Relaxed structures: amorphous SiO2/HfO2 with an oxide layer of 75% Nb and 25% Sm

Each slab has the added oxide between SiO2 below and HfO2 above. Learned potentials melted, quenched and relaxed it. DFT then relaxed only its middle, for up to 12 steps.

A slab (Hf24Nb6O114Si24Sm2), relaxed in r2SCAN:
170
Lattice="10.5 0 0 0 10.5 0 0 0 30" pbc="T T F"
O 4.05 3.231 5.397
O 6.595 4.036 5.47
O 1.349 4.02 5.65
O 7.47 6.649 5.66
O 6.12 1.372 5.807
O 5.039 7.69 5.815
O 3.249 5.728 5.88
Si 5.555 2.891 5.982
O 6.96 9.418 6.017
Si 2.902 4.169 6.13
O 9.084 4.483 6.068
Si 7.578 5.099 6.234
Si 6.583 7.89 6.296
O 8.576 0.774 6.488
Si 0.034 3.964 6.634
Si 3.808 7.034 6.644
Si 7.029 0.372 6.743
O 2.605 8.134 6.754
O 0.008 2.388 7.022
O 0.534 10.145 6.986
Si 9.966 0.881 7.298
O 5.448 2.96 7.588
Si 1.488 8.949 7.64
O 2.979 3.756 7.721
O 0.316 5.029 7.825
O 6.995 5.216 7.769
O 6.71 7.757 7.921
O 4.504 6.445 8.018
O 0.514 7.755 8.195
O 6.599 0.377 8.367
Si 4.164 3.02 8.545
Si 6.077 6.374 8.488
O 2.411 9.719 8.725
O 9.461 0.794 8.828
Si 0.559 6.25 8.836
O 3.743 1.508 8.953
Si 2.675 0.513 9.636
O 8.465 9.242 9.713
O 9.677 6.261 9.769
Si 7.121 10.206 9.776
O 1.316 1.332 9.868
O 1.811 6.212 9.86
O 4.37 3.792 9.977
O 6.297 6.26 10.061
Si 10.217 1.375 10.211
O 6.046 9.216 10.566
O 0.603 8.477 10.689
O 7.315 0.955 10.789
O 9.861 2.809 10.772
Si 9.61 9.17 10.871
O 3.279 10.359 10.977
Si 1.456 7.151 11.152
O 9.939 0.175 11.327
Si 9.383 6.522 11.336
Si 4.598 3.627 11.586
Si 6.603 5.939 11.602
O 8.204 5.518 11.83
O 2.807 7.7 11.781
O 8.96 8.007 11.832
O 5.223 2.175 11.897
O 0.368 6.207 12.027
O 5.683 4.734 12.051
Si 3.158 9.263 12.146
Si 6.056 8.868 12.169
O 3.294 3.896 12.523
O 6.362 7.289 12.464
Nb 6.78 1.345 12.638
Sm 10.086 3.684 12.8
O 4.608 9.176 12.824
O 7.026 9.925 12.928
O 2.007 9.787 13.132
O 8.152 2.49 13.17
O 1.341 2.258 13.271
Si 2.474 3.326 13.832
O 6.007 1.565 14.402
Nb 2.127 0.613 14.504
O 1.572 4.469 14.536
O 9.572 5.14 14.612
O 6.872 4.63 14.666
O 3.31 2.287 14.759
Hf 7.409 2.846 15.248
O 8.196 8.222 15.222
O 0.587 0.468 15.399
O 8.367 0.742 15.359
Hf 7.781 6.186 15.414
O 3.318 10.267 15.539
Si 8.046 9.731 15.884
O 9.195 3.167 16.17
Nb 0.264 4.663 16.162
Sm 4.824 1.096 16.552
O 1.071 2.914 16.64
O 1.079 6.409 16.636
Hf 9.953 1.364 16.806
O 9.227 6.034 16.822
O 9.462 9.636 16.814
O 6.695 9.831 16.773
O 6.495 2.69 16.97
O 6.709 6.241 17.026
Nb 10.005 7.773 17.149
O 3.299 1.531 18.281
O 0.357 4.569 18.318
O 8.403 1.154 18.437
O 0.501 1.118 18.468
O 3.282 7.599 18.501
O 8.621 7.889 18.494
O 0.652 8.091 18.513
O 2.928 4.523 18.578
O 5.809 0.995 18.68
Hf 1.702 2.794 18.738
O 5.716 4.435 18.701
O 8.099 4.392 18.708
Hf 1.862 6.282 18.822
Nb 6.801 6.108 18.942
O 6.073 7.939 18.866
Hf 6.929 9.771 18.911
Nb 6.838 2.78 18.996
Hf 4.144 0.913 20.094
Hf 9.703 1.005 20.119
Hf 4.224 4.455 20.148
Hf 9.597 4.571 20.064
Hf 4.304 8.05 20.106
O 0.237 6.285 20.235
Hf 9.779 8.15 20.244
O 0.207 2.851 20.263
O 5.405 6.173 20.339
O 5.466 9.789 20.299
O 5.459 2.712 20.363
O 8.104 2.649 20.526
O 8.117 6.23 20.486
O 8.195 9.74 20.475
O 0.193 9.826 20.481
O 2.882 2.722 20.55
O 2.893 6.18 20.608
O 3.023 9.757 20.559
O 4.03 0.992 22.229
O 9.279 0.992 22.223
O 4.028 4.488 22.23
O 9.277 4.489 22.225
O 4.025 7.986 22.224
O 9.275 7.987 22.218
O 1.5 0.991 22.423
O 6.747 0.987 22.42
O 1.498 4.489 22.424
O 6.747 4.486 22.423
O 1.494 7.989 22.413
O 6.745 7.988 22.412
Hf 2.614 2.74 22.714
Hf 7.863 2.738 22.707
Hf 2.611 6.24 22.708
Hf 7.861 6.238 22.702
Hf 2.611 9.738 22.705
Hf 7.861 9.737 22.7
Hf 0.025 0.987 23.811
Hf 5.276 0.985 23.814
Hf 0.022 4.489 23.813
Hf 5.275 4.487 23.815
Hf 0.022 7.988 23.805
Hf 5.274 7.986 23.808
O 1.168 2.739 24.238
O 3.977 2.741 24.194
O 6.42 2.735 24.234
O 9.226 2.74 24.185
O 1.167 6.241 24.232
O 3.976 6.241 24.185
O 6.419 6.239 24.229
O 9.224 6.243 24.181
O 1.169 9.735 24.23
O 3.978 9.736 24.18
O 6.421 9.734 24.23
O 9.226 9.739 24.175

A slab (Hf24Nb6O114Si24Sm2), relaxed in r2SCAN:
170
Lattice="10.5 0 0 0 10.5 0 0 0 30" pbc="T T F"
O 5.556 5.339 5.485
O 2.915 6.08 5.512
O 3.831 10.454 5.525
O 4.749 7.971 5.606
O 6.627 9.704 5.629
O 1.243 9.675 5.76
O 7.293 3.114 6.038
Si 4.431 6.442 5.991
O 9.223 9.119 6.028
O 1.045 4.351 6.146
O 0.517 7.113 6.144
Si 5.069 9.499 6.065
Si 2.395 0.167 6.323
O 1.891 1.73 6.378
O 9.864 2.401 6.449
Si 1.555 5.878 6.402
Si 6.113 4.17 6.484
Si 0.204 8.68 6.536
Si 7.862 9.688 6.706
Si 0.844 2.901 6.882
Si 8.362 2.306 7.015
O 4.822 3.277 6.956
O 8.015 0.734 7.194
O 4.457 6.346 7.605
O 5.171 9.845 7.664
O 6.718 4.893 7.823
O 2.683 10.059 7.81
O 7.599 8.615 7.921
O 1.917 5.953 7.983
O 0.293 8.938 8.143
Si 4.509 2.993 8.536
O 8.348 3.036 8.486
O 0.941 3.118 8.496
Si 4.021 10.445 8.645
O 3.85 1.557 8.735
Si 3.371 5.82 8.668
Si 7.117 3.914 9.066
O 3.652 4.265 9.085
O 5.869 2.952 9.401
Si 1.314 8.099 9.417
O 2.857 7.301 9.515
Si 7.429 8.54 9.51
O 6.74 7.087 9.784
O 3.989 9.901 10.138
Si 0.983 3.035 10.154
O 0.281 7.041 10.161
O 6.487 9.617 10.231
O 8.806 8.625 10.333
O 7.502 4.639 10.442
O 1.386 9.349 10.436
O 1.452 1.499 10.477
O 10.043 3.375 10.691
O 2.021 4.007 11.036
Si 7.07 6.097 10.985
Si 9.662 7.576 11.209
Si 5.176 9.626 11.185
Si 1.042 0.171 11.283
O 9.958 0.178 11.653
O 7.821 1.895 11.675
O 8.49 6.479 11.707
O 5.83 5.873 11.956
O 4.868 8.275 11.997
O 5.392 0.408 12.138
O 3.187 6.157 12.174
Si 2.06 4.944 12.381
Sm 9.114 4.026 12.476
Si 9.004 1.055 12.594
O 0.522 5.45 12.65
Si 4.616 6.786 12.6
O 1.842 0.077 12.693
Si 6.635 1.289 12.676
O 10.219 8.052 12.65
O 7.762 0.29 13.406
O 9.755 2.154 13.455
O 6.05 2.524 13.496
O 2.569 4.224 13.758
O 4.96 6.753 14.177
Nb 10.234 6.86 14.19
O 3.833 9.656 14.441
Nb 2.212 0.107 14.539
O 9.056 5.434 14.471
O 2.659 1.819 14.828
O 1.364 6.549 14.921
Sm 4.654 2.683 15.095
O 0.568 10.17 15.351
Hf 1.967 4.694 15.646
O 9.411 7.885 15.579
O 0.217 3.966 15.81
O 4.277 4.764 15.84
Nb 5.331 6.316 16.03
O 7.674 2.917 16.097
O 5.663 0.856 16.187
O 7.119 5.805 16.246
O 6.246 8.172 16.192
Hf 4.714 9.495 16.216
Hf 8.974 4.479 16.52
O 3.753 7.567 16.529
O 8.1 10.048 16.628
O 2.874 10.27 16.745
Nb 7.381 1.332 17.01
Hf 8.055 7.75 17.053
Hf 10.154 10.204 17.098
O 2.627 3.36 17.189
O 1.747 5.959 17.366
O 9.223 1.335 17.828
O 9.03 6.102 17.822
O 5.034 6.156 18.097
Nb 3.062 6.823 18.206
O 9.609 3.742 18.317
O 9.598 8.716 18.294
O 4.782 9.45 18.304
O 0.948 0.456 18.55
O 6.691 1.944 18.616
Hf 2.832 10.297 18.708
O 3.926 1.62 18.806
Nb 2.934 3.286 18.97
O 7.148 8.073 19.044
O 2.359 8.341 19.016
O 3.187 5.157 19.399
Hf 10.107 1.969 19.593
O 7.095 4.972 19.638
Hf 8.998 5.186 19.695
O 1.434 2.818 19.845
Hf 5.526 8.82 20.037
Hf 5.258 5.312 20.06
Hf 8.711 8.908 20.077
Hf 5.544 1.444 20.173
O 4.601 3.387 20.448
O 6.842 10.316 20.356
O 9.491 0.2 20.525
O 9.26 7.043 20.599
O 4.537 7.115 20.576
O 4.182 10.417 20.582
O 9.256 3.419 20.683
O 0.283 1.765 22.254
O 5.533 1.766 22.252
O 0.284 5.266 22.256
O 5.534 5.267 22.254
O 0.287 8.76 22.259
O 5.535 8.763 22.255
O 3.007 1.773 22.448
O 8.256 1.764 22.446
O 3.005 5.276 22.45
O 8.257 5.268 22.45
O 3.007 8.771 22.449
O 8.258 8.765 22.449
Hf 4.122 0.021 22.735
Hf 9.372 0.016 22.737
Hf 4.121 3.524 22.736
Hf 9.372 3.517 22.736
Hf 4.124 7.022 22.738
Hf 9.376 7.017 22.741
Hf 1.536 1.772 23.838
Hf 6.784 1.765 23.836
Hf 1.536 5.272 23.842
Hf 6.787 5.266 23.839
Hf 1.539 8.77 23.843
Hf 6.788 8.765 23.839
O 0.241 0.022 24.211
O 5.489 0.02 24.21
O 0.24 3.522 24.212
O 5.49 3.52 24.21
O 0.245 7.016 24.217
O 5.495 7.017 24.212
O 2.682 0.023 24.26
O 7.932 0.015 24.261
O 2.683 3.523 24.262
O 7.932 3.514 24.26
O 2.688 7.024 24.269
O 7.936 7.017 24.267

A slab (Hf24Nb6O114Si24Sm2), relaxed in r2SCAN:
170
Lattice="10.5 0 0 0 10.5 0 0 0 30" pbc="T T F"
O 7.792 6.409 5.442
O 9.318 0.576 5.556
O 4.4 3.028 5.632
O 6.5 4.325 5.595
O 5.131 6.697 5.55
O 0.735 9.336 5.58
O 9.634 3.344 5.726
O 1.735 3.892 5.817
O 2.828 7.731 5.839
O 7.236 1.981 5.881
O 10.344 5.91 5.933
Si 6.416 5.857 6.017
Si 8.843 1.992 6.216
Si 5.953 2.95 6.197
O 9.013 8.357 6.196
Si 0.259 4.372 6.336
Si 9.833 9.723 6.292
Si 9.035 6.769 6.397
Si 2.049 9.017 6.437
Si 3.193 3.701 6.545
O 2.794 10.474 6.545
Si 3.943 6.858 6.652
O 3.531 5.275 7.026
O 6.294 5.914 7.646
O 3.059 2.506 7.667
O 9.304 1.963 7.785
O 5.747 2.725 7.786
Si 2.815 0.906 7.897
O 4.352 7.884 7.889
O 1.593 8.544 7.92
O 9.842 10.011 7.892
O 0.318 4.396 7.964
O 8.743 6.346 7.97
Si 10.226 0.905 8.619
O 1.346 0.961 8.588
Si 7.461 5.685 8.748
O 3.918 0.04 8.782
O 7.516 4.09 9.065
Si 4.264 8.949 9.133
Si 6.225 3.116 9.231
Si 1.576 7.946 9.422
Si 0.617 4.856 9.528
O 1.288 6.351 9.456
O 5.721 8.903 9.85
O 5.03 3.91 9.971
O 7.182 6.659 9.996
O 3.039 8.347 10.049
O 9.634 1.108 10.081
O 6.538 1.76 10.057
O 0.409 8.751 10.182
O 1.663 3.813 10.274
O 9.85 4.871 10.616
Si 6.904 8.115 10.641
O 8.304 8.944 10.686
Si 9.803 8.894 11.332
Si 4.991 4.173 11.569
Si 9.432 1.28 11.654
Si 6.403 1.574 11.656
Si 2.054 3.754 11.878
O 5.78 5.503 11.868
O 10.007 2.684 12.119
O 3.507 4.38 12.081
O 7.907 1.278 12.201
Si 9.927 4.335 12.215
O 6.436 7.969 12.199
O 10.064 10.348 12.163
O 5.652 0.29 12.272
O 5.737 2.913 12.268
O 10.074 7.904 12.541
O 2.155 2.288 12.602
O 0.969 4.669 12.66
Si 5.799 6.67 12.966
O 8.886 4.731 13.353
O 4.284 7.009 13.425
O 3.118 10.178 13.663
Nb 6.574 10.274 13.921
O 6.758 6.182 14.141
O 8.214 9.507 14.083
Nb 2.163 1.169 14.165
Hf 10.153 9.055 14.23
O 0.532 0.452 14.524
Hf 3.457 8.374 14.515
O 1.46 8.1 14.805
O 5.446 9.162 14.835
O 6.802 1.293 14.914
O 9.461 6.997 14.918
Nb 8.231 5.503 15.184
O 2.901 1.694 15.767
O 1.963 5.907 16.083
Nb 0.379 6.959 16.326
O 10.091 8.901 16.294
O 7.796 3.77 16.367
O 4.682 4.764 16.427
O 3.863 7.899 16.389
O 9.93 5.23 16.499
O 7.302 6.304 16.559
O 5.197 0.437 16.901
Hf 6.952 1.578 16.942
Nb 3.586 6.096 17.021
O 7.751 10.208 17.352
Sm 5.939 8.697 17.47
Nb 3.609 1.27 17.669
Hf 6.315 4.796 17.763
O 5.759 2.821 17.981
Hf 9.514 3.844 17.969
O 0.564 2.698 18.101
O 5.317 6.58 18.105
O 0.329 7.416 18.143
Hf 9.294 9.127 18.181
O 2.484 0.054 18.37
O 8.354 2.144 18.407
O 3.178 2.918 18.534
O 2.847 6.279 18.716
O 7.98 7.823 18.725
O 7.996 4.928 19.009
O 4.739 0.934 19.318
O 4.821 8.665 19.421
O 0.086 4.805 19.479
O 5.306 4.754 19.686
O 9.342 10.246 19.759
Hf 1.421 3.103 19.877
Hf 4.774 2.851 20.048
Hf 4.626 6.721 20.088
Hf 1.323 6.26 20.216
Hf 8.254 6.483 20.232
Hf 8.45 1.389 20.295
Sm 3.485 10.081 20.503
O 2.451 4.668 20.573
O 6.58 2.218 20.799
O 10.059 2.374 20.77
O 6.492 7.142 20.84
O 10.019 7.242 20.782
O 2.872 7.605 20.841
O 2.963 2.047 20.858
O 1.224 0.853 22.449
O 4.721 0.854 22.449
O 1.224 6.105 22.441
O 4.724 6.106 22.441
O 8.225 6.106 22.442
O 8.222 0.855 22.45
O 1.224 3.38 22.639
O 4.721 3.38 22.636
O 8.222 3.382 22.638
O 1.223 8.632 22.638
O 4.729 8.633 22.637
O 8.227 8.634 22.635
Hf 2.972 2.263 22.931
Hf 6.471 2.266 22.928
Hf 9.972 2.265 22.93
Hf 2.976 7.517 22.921
Hf 6.477 7.517 22.922
Hf 9.974 7.517 22.924
Hf 1.225 4.853 24.026
Hf 4.723 4.853 24.024
Hf 8.224 4.854 24.026
Hf 1.224 10.1 24.032
Hf 4.726 10.101 24.031
Hf 8.225 10.101 24.032
O 2.971 0.893 24.407
O 6.469 0.898 24.404
O 9.976 0.896 24.404
O 6.471 3.708 24.45
O 2.972 6.146 24.393
O 6.474 6.149 24.396
O 9.976 6.147 24.398
O 2.974 3.704 24.456
O 9.973 3.706 24.453
O 2.976 8.951 24.451
O 6.479 8.954 24.453
O 9.972 8.952 24.456

A slab (Hf24Nb6O114Si24Sm2), relaxed in r2SCAN:
170
Lattice="10.5 0 0 0 10.5 0 0 0 30" pbc="T T F"
O 3.676 7.601 5.393
O 3.082 10.198 5.527
O 5.307 5.463 5.608
O 2.122 2.226 5.689
O 2.661 4.949 5.683
O 0.123 4.007 5.884
O 5.762 9.239 5.899
Si 3.829 6.07 5.99
O 0.396 0.261 6.117
O 7.866 4.524 6.142
O 7.292 7.121 6.133
Si 4.127 9.036 6.072
O 8.884 2.026 6.242
Si 1.704 3.715 6.246
O 8.358 9.813 6.196
Si 1.979 0.696 6.265
Si 6.698 5.622 6.489
Si 9.169 3.607 6.567
Si 7.172 8.71 6.565
Si 9.377 0.523 6.695
O 3.804 6.419 7.573
O 4.008 9.13 7.688
O 1.901 3.538 7.849
O 2.336 0.606 7.86
O 6.119 5.39 8.041
O 9.402 3.874 8.152
O 7.287 8.563 8.199
O 9.405 0.626 8.322
O 8.967 6.445 8.436
Si 3.455 10.267 8.684
Si 4.685 5.792 8.764
Si 9.754 5.168 9.057
O 0.86 5.498 9.109
Si 8.414 7.812 9.11
O 4.608 0.813 9.207
Si 2.013 4.348 9.214
O 9.728 8.748 9.275
O 3.588 4.726 9.398
Si 9.644 10.313 9.684
O 2.797 9.472 9.907
O 5.108 6.551 10.129
O 1.497 3.404 10.403
O 0.459 0.309 10.464
O 9.256 4.98 10.575
O 7.798 7.561 10.552
Si 4.718 1.129 10.833
O 8.421 10.423 10.78
O 6.033 1.902 11.318
O 3.487 2.049 11.278
Si 3.248 9.268 11.447
O 4.581 10.188 11.61
Si 2.171 2.841 11.746
Si 4.711 6.752 11.702
O 3.411 7.696 11.715
Si 0.83 0.295 12.052
O 7.793 3.566 12.133
Si 8.879 4.759 12.125
Si 7.507 7.482 12.106
O 5.945 7.534 12.372
O 2.007 9.742 12.355
Si 8.512 10.301 12.403
O 1.203 1.786 12.474
Si 6.888 2.342 12.635
O 2.428 4.041 12.742
O 4.48 5.482 12.661
O 8.21 6.166 12.719
O 8.067 8.792 12.938
O 10.045 10.318 12.882
O 7.703 1.002 13.062
O 10.129 4.434 13.06
Si 3.311 4.976 13.698
O 6.048 2.803 13.942
O 3.968 8.699 14.229
O 2.438 6.203 14.29
O 3.699 1.028 14.792
O 3.882 4.029 14.905
O 1.15 3.02 14.998
Nb 10.092 4.211 15.018
Nb 2.49 8.069 15
O 8.448 3.607 15.102
O 1.477 9.629 15.177
O 10.025 6.099 15.298
Sm 8.738 8.003 15.384
O 6.806 0.35 15.676
Nb 2.735 2.219 15.685
Nb 5.792 3.438 15.718
O 9.339 10.114 15.739
O 6.211 5.166 16.04
Sm 4.975 9.711 16.04
O 6.599 8.011 16.278
O 0.359 7.996 16.597
O 3.289 8.017 16.645
Nb 8.13 0.679 16.912
O 1.889 1.178 16.961
O 6.872 2.615 17.003
O 4.217 2.708 16.962
Hf 0.542 10.101 16.989
O 9.554 1.924 17.121
O 0.101 4.479 17.1
O 8.638 6.789 17.445
Nb 0.045 6.351 17.49
Hf 6.637 6.507 17.528
O 9.211 9.897 18.151
O 1.879 6.391 18.271
O 4.646 9.587 18.327
O 4.925 6.849 18.475
O 1.667 9.281 18.541
O 7.072 0.622 18.571
O 8.508 4.222 18.675
O 5.372 4.274 18.706
Hf 10.283 2.967 18.755
Hf 3.283 7.993 18.782
O 1.799 3.659 18.878
Hf 3.705 2.881 19.027
Hf 7.006 2.816 19.087
O 0.431 1.169 19.321
O 10.294 6.344 19.487
O 7.035 6.523 19.685
O 3.169 1.153 19.786
O 5.398 1.973 19.916
O 8.668 1.998 19.944
Hf 5.133 10.487 20.039
Hf 1.7 5.325 20.096
Hf 8.682 10.487 20.062
Hf 8.613 5.437 20.248
Hf 5.162 5.611 20.198
Hf 1.619 10.418 20.206
O 3.301 6.617 20.371
O 3.534 4.144 20.646
O 3.457 9.251 20.621
O 10.42 4.126 20.65
O 6.919 4.175 20.75
O 10.338 9.448 20.736
O 6.912 9.589 20.659
O 1.662 0.092 22.323
O 5.162 0.095 22.317
O 8.653 0.094 22.32
O 1.664 5.344 22.327
O 5.167 5.346 22.329
O 8.656 5.345 22.331
O 1.667 2.815 22.516
O 5.163 2.818 22.521
O 8.662 2.818 22.519
O 1.665 8.065 22.519
O 5.168 8.064 22.522
O 8.664 8.064 22.519
Hf 3.415 3.931 22.81
Hf 6.913 3.935 22.813
Hf 10.415 3.931 22.808
Hf 3.417 9.179 22.803
Hf 6.915 9.181 22.803
Hf 10.414 9.18 22.804
Hf 1.664 1.342 23.906
Hf 5.163 1.34 23.906
Hf 8.661 1.344 23.905
Hf 1.666 6.594 23.911
Hf 5.167 6.593 23.916
Hf 8.664 6.595 23.915
O 3.417 0.045 24.276
O 6.91 0.048 24.277
O 10.407 0.047 24.276
O 3.412 2.487 24.335
O 6.913 2.49 24.335
O 10.415 2.488 24.328
O 3.415 5.297 24.285
O 6.912 5.298 24.293
O 10.416 5.297 24.283
O 3.416 7.739 24.333
O 6.918 7.742 24.337
O 10.415 7.74 24.333

A slab (Hf24Nb6O114Si24Sm2), relaxed in r2SCAN:
170
Lattice="10.5 0 0 0 10.5 0 0 0 30" pbc="T T F"
O 2.317 4.683 5.291
O 4.77 3.497 5.484
O 10.159 4.002 5.453
O 4.715 6.122 5.561
O 7.372 3.883 5.843
Si 3.841 4.795 5.883
O 1.594 2.268 6.065
Si 1.159 3.825 6.079
O 6.919 7.622 6.095
O 6.469 1.469 6.316
O 2.811 0.039 6.437
Si 6.066 3.047 6.367
Si 8.874 3.632 6.405
O 8.157 9.908 6.438
Si 5.41 7.195 6.571
O 4.389 8.449 6.639
O 8.982 2.022 6.698
O 9.612 7.793 6.852
Si 7.846 0.887 6.994
Si 8.081 8.376 6.979
Si 2.26 1.358 7.213
Si 3.17 9.232 7.33
O 3.602 4.779 7.482
O 1.856 8.238 7.497
O 1.033 4.197 7.666
O 8.996 4.578 7.727
O 5.712 3.369 7.939
O 3.384 2.216 8.026
Si 0.318 7.854 7.972
O 5.585 6.609 8.086
O 1.217 0.791 8.316
Si 4.162 3.597 8.425
O 7.567 8.204 8.538
O 7.768 0.681 8.579
Si 10.361 4.846 8.58
O 0.245 6.421 8.746
O 3.718 9.927 8.707
O 10.392 9.069 8.949
Si 6.246 7.454 9.265
Si 1.033 10.114 9.527
O 4.101 3.881 9.96
O 0.084 4.216 10.015
O 5.067 8.299 10.052
Si 7.678 0.923 10.214
O 2.143 9.014 10.192
Si 3.766 9.279 10.182
O 6.515 6.245 10.288
O 6.595 2.092 10.665
O 0.769 0.468 10.861
O 9.012 1.54 10.889
O 7.43 9.973 10.966
Si 3.714 3.585 11.481
Si 0.793 4.391 11.471
O 4.071 10.128 11.519
Si 10.372 1.472 11.739
O 2.429 4.543 11.682
O 3.275 2.067 11.824
O 7.586 4.527 11.783
Si 7.075 6.081 11.773
Si 6.66 3.164 11.925
O 8.011 7.41 11.864
O 0.511 2.905 12.023
O 5.147 3.743 12.243
O 0.112 5.589 12.232
Si 7.81 8.987 12.221
Si 3.635 0.727 12.62
O 9.197 9.33 12.916
O 6.124 6.253 13.089
O 7.258 2.369 13.187
O 10.355 0.986 13.301
O 6.664 9.161 13.402
O 2.36 0.286 13.541
O 4.862 0.831 13.7
Si 1.134 1.113 14.313
Sm 10.351 5.958 14.307
O 4.132 8.551 14.6
O 0.843 8.101 14.65
Nb 5.449 9.803 14.69
Hf 9.653 9.277 14.811
Nb 5.778 5.806 14.902
O 1.445 2.494 14.963
Hf 7.772 2.666 15.036
O 3.993 5.447 15.024
O 9.261 3.871 15.084
O 8.864 7.429 15.145
O 6.481 4.177 15.217
O 8.465 0.662 15.25
O 0.748 10.485 15.449
O 1.527 5.212 15.555
Hf 2.35 9.021 15.608
O 3.549 0.15 16.192
O 6.583 6.897 16.157
O 6.373 9.897 16.28
Sm 0.384 3.545 16.652
Nb 2.958 5.643 16.712
O 2.931 7.434 16.691
O 6.899 2.011 16.951
O 8.957 9.139 17.018
Nb 8.016 0.36 17.119
Hf 8.382 7.155 17.146
O 9.789 5.778 17.389
O 9.538 1.477 17.611
O 4.78 5.293 17.567
O 1.785 9.461 17.621
O 1.739 2.094 17.82
Nb 2.858 0.639 17.907
O 1.904 4.793 18.064
O 4.446 1.02 18.736
O 7.212 6.623 18.814
O 7.186 0.308 18.906
Hf 6.108 2.13 19.002
O 7.337 3.808 19.016
O 1.776 7.166 19.056
O 10.243 3.617 19.229
Nb 5.672 5.232 19.224
Hf 0.167 1.603 19.274
Hf 0.358 5.636 19.259
O 9.706 7.56 19.401
Hf 0.833 8.964 19.378
O 1.754 0.382 19.647
O 4.893 3.614 19.666
O 9.744 10.213 19.652
O 4.647 6.506 20.128
Hf 8.106 7.003 20.625
Hf 8.129 0.181 20.725
Hf 8.508 3.697 20.671
O 9.46 5.451 20.797
Hf 2.825 6.939 20.753
O 9.472 1.869 20.909
O 6.902 1.877 20.955
O 1.633 5.452 21.041
O 6.936 5.322 21.11
O 1.7 8.639 21.134
O 7.327 8.843 21.094
O 2.911 0.088 22.79
O 8.162 0.081 22.798
O 2.909 3.59 22.794
O 8.16 3.587 22.797
O 2.905 7.097 22.792
O 8.157 7.086 22.796
O 0.385 0.089 22.985
O 5.636 0.088 22.991
O 0.384 3.59 22.986
O 5.636 3.588 22.991
O 0.38 7.091 22.986
O 5.631 7.088 22.988
Hf 1.501 1.839 23.275
Hf 6.752 1.837 23.284
Hf 1.498 5.342 23.276
Hf 6.748 5.34 23.282
Hf 1.5 8.84 23.274
Hf 6.75 8.838 23.281
Hf 4.164 0.087 24.375
Hf 9.419 0.085 24.377
Hf 4.164 3.587 24.378
Hf 9.416 3.587 24.379
Hf 4.161 7.09 24.376
Hf 9.414 7.088 24.378
O 2.873 1.841 24.747
O 2.869 5.344 24.747
O 2.872 8.845 24.748
O 0.065 1.837 24.799
O 5.313 1.837 24.804
O 8.125 1.84 24.753
O 0.063 5.339 24.801
O 5.31 5.339 24.804
O 8.123 5.34 24.752
O 0.065 8.839 24.801
O 5.312 8.836 24.804
O 8.123 8.837 24.754
